Relaxed structures from a DFT study of gaseous ZnEt(OEt); name: ethoxo(ethyl)zinc

They can include metastable forms and fragments. An ion may have rearranged or come apart. Learned potentials proposed many of the starting structures.

The neutral form of ZnEt(OEt) (4 C, 10 H, 1 O and 1 Zn atoms, singlet), relaxed in ωB97X-D3(BJ):
16
pbc="F F F"
Zn -1.124 -0.223 -0.31
C 0.401 1.475 -2.13
C -0.993 0.871 -1.902
H 0.712 2.122 -1.293
H 1.175 0.697 -2.239
H 0.435 2.093 -3.044
H -1.287 0.257 -2.77
H -1.748 1.674 -1.834
C 0.991 -0.793 1.796
C -0.346 -1.453 2.119
O -1.324 -1.256 1.129
H 1.737 -0.97 2.588
H 1.404 -1.191 0.852
H 0.872 0.301 1.692
H -0.717 -1.063 3.087
H -0.187 -2.54 2.26

The cation of ZnEt(OEt) (4 C, 10 H, 1 O and 1 Zn atoms, charge +1, doublet), relaxed in ωB97X-D3(BJ):
16
pbc="F F F"
Zn 0.339 0.403 0.11
C 1.582 2.565 -1.403
C 0.339 1.669 -1.349
H 1.692 3.181 -0.498
H 2.508 1.987 -1.536
H 1.503 3.255 -2.258
H 0.226 1.071 -2.269
H -0.585 2.258 -1.236
C -1.511 -2.193 0.745
C -0.463 -1.93 1.799
O 0.363 -0.86 1.609
H -2.107 -3.077 1.015
H -2.205 -1.341 0.656
H -1.045 -2.394 -0.233
H 0.227 -2.793 2.007
H -0.863 -1.801 2.842

The anion of ZnEt(OEt) (4 C, 10 H, 1 O and 1 Zn atoms, charge -1, doublet), relaxed in ωB97X-D3(BJ):
16
pbc="F F F"
Zn -0.647 -0.315 0.182
C -2.179 -2.176 -1.691
C -1.315 -0.913 -1.646
H -3.088 -2.064 -1.073
H -1.639 -3.048 -1.281
H -2.515 -2.453 -2.713
H -0.417 -1.041 -2.284
H -1.868 -0.054 -2.076
C 2.449 1.301 1.648
C 0.98 1.723 1.534
O 0.389 1.274 0.365
H 2.922 1.702 2.565
H 3.016 1.66 0.772
H 2.524 0.2 1.669
H 0.449 1.364 2.446
H 0.939 2.838 1.584
